Relaxed structures: Pm-3m KMgF3(100) on P41212 MgAs4(101)

6 cells of KMgF3(100) on 1 of MgAs4(101), with [011] along [010]; the film is strained by −0.1% and −3.3% in the plane and +1.3% along its normal. The learned potential PET-MAD placed the film on the substrate, for up to three pairs of terminations. DFT then relaxed up to 6 Å on each side of the interface, with the rest of the substrate held and the rest of the film rigid, and the same atoms of each slab alone.

The strained slab of Pm-3m KMgF3(100) alone (90 F, 30 K and 30 Mg atoms), relaxed in r2SCAN+rVV10:
150
Lattice="5.4005 0 0 0 16.7407 0 0 0 32" pbc="T T F"
F 1.809 1.738 6.958
K 4.51 1.739 7.014
K 1.81 4.529 7.014
F 4.509 4.528 6.958
F 1.809 7.318 6.958
K 4.51 7.319 7.014
K 1.81 10.109 7.014
F 4.509 10.109 6.958
F 1.809 12.899 6.958
K 4.51 12.899 7.014
K 1.81 15.689 7.014
F 4.509 15.689 6.958
F 0.459 0.343 8.971
F 3.159 0.343 8.97
Mg 1.809 1.738 8.95
F 0.459 3.133 8.97
F 3.159 3.133 8.971
Mg 4.51 4.528 8.95
F 0.459 5.923 8.971
F 3.159 5.923 8.97
Mg 1.809 7.318 8.95
F 0.459 8.713 8.97
F 3.159 8.713 8.971
Mg 4.51 10.108 8.95
F 0.459 11.503 8.971
F 3.159 11.503 8.97
Mg 1.809 12.899 8.95
F 0.459 14.293 8.97
F 3.159 14.294 8.971
Mg 4.51 15.689 8.95
F 1.81 1.738 10.967
K 4.51 1.738 10.975
K 1.81 4.528 10.975
F 4.51 4.528 10.967
F 1.81 7.318 10.967
K 4.51 7.318 10.975
K 1.81 10.108 10.975
F 4.51 10.108 10.967
F 1.81 12.898 10.967
K 4.51 12.899 10.975
K 1.81 15.689 10.975
F 4.51 15.688 10.967
F 0.46 0.342 12.974
F 3.16 0.342 12.974
Mg 1.81 1.738 12.974
F 0.46 3.133 12.974
F 3.16 3.133 12.974
Mg 4.51 4.528 12.974
F 0.46 5.923 12.974
F 3.16 5.923 12.974
Mg 1.81 7.318 12.974
F 0.46 8.713 12.974
F 3.16 8.713 12.974
Mg 4.51 10.108 12.974
F 0.46 11.503 12.974
F 3.16 11.503 12.974
Mg 1.81 12.898 12.974
F 0.46 14.293 12.974
F 3.16 14.293 12.974
Mg 4.51 15.688 12.974
F 1.81 1.738 14.974
K 4.51 1.738 14.974
K 1.81 4.528 14.974
F 4.51 4.528 14.974
F 1.81 7.318 14.974
K 4.51 7.318 14.974
K 1.81 10.108 14.974
F 4.51 10.108 14.974
F 1.81 12.898 14.974
K 4.51 12.898 14.974
K 1.81 15.688 14.974
F 4.51 15.688 14.974
F 0.46 0.342 16.974
F 3.16 0.342 16.974
Mg 1.81 1.738 16.974
F 0.46 3.133 16.974
F 3.16 3.133 16.974
Mg 4.51 4.528 16.974
F 0.46 5.923 16.974
F 3.16 5.923 16.974
Mg 1.81 7.318 16.974
F 0.46 8.713 16.974
F 3.16 8.713 16.974
Mg 4.51 10.108 16.974
F 0.46 11.503 16.974
F 3.16 11.503 16.974
Mg 1.81 12.898 16.974
F 0.46 14.293 16.974
F 3.16 14.293 16.974
Mg 4.51 15.688 16.974
F 1.81 1.738 18.974
K 4.51 1.738 18.974
K 1.81 4.528 18.974
F 4.51 4.528 18.974
F 1.81 7.318 18.974
K 4.51 7.318 18.974
K 1.81 10.108 18.974
F 4.51 10.108 18.974
F 1.81 12.898 18.974
K 4.51 12.898 18.974
K 1.81 15.688 18.974
F 4.51 15.688 18.974
F 0.459 0.344 20.98
F 3.159 0.34 20.981
Mg 1.813 1.738 20.972
F 0.459 3.13 20.981
F 3.16 3.134 20.98
Mg 4.513 4.528 20.972
F 0.459 5.924 20.98
F 3.159 5.92 20.981
Mg 1.813 7.318 20.972
F 0.459 8.71 20.981
F 3.16 8.714 20.98
Mg 4.513 10.108 20.972
F 0.459 11.504 20.98
F 3.159 11.5 20.981
Mg 1.813 12.899 20.972
F 0.459 14.29 20.981
F 3.16 14.294 20.98
Mg 4.513 15.689 20.972
F 1.81 1.739 22.97
K 4.51 1.738 23.022
K 1.81 4.528 23.022
F 4.511 4.529 22.97
F 1.81 7.319 22.97
K 4.51 7.318 23.022
K 1.81 10.108 23.022
F 4.511 10.109 22.97
F 1.81 12.899 22.97
K 4.51 12.898 23.022
K 1.81 15.688 23.022
F 4.511 15.689 22.97
Mg 1.809 1.737 24.925
Mg 4.509 4.527 24.925
Mg 1.809 7.317 24.925
Mg 4.509 10.108 24.925
Mg 1.809 12.898 24.925
Mg 4.509 15.688 24.925
F 0.455 0.344 25.04
F 3.158 0.341 25.042
F 0.458 3.131 25.042
F 3.155 3.134 25.04
F 0.455 5.924 25.04
F 3.158 5.921 25.042
F 0.458 8.711 25.042
F 3.155 8.715 25.04
F 0.455 11.505 25.04
F 3.158 11.501 25.042
F 0.458 14.291 25.042
F 3.155 14.295 25.04
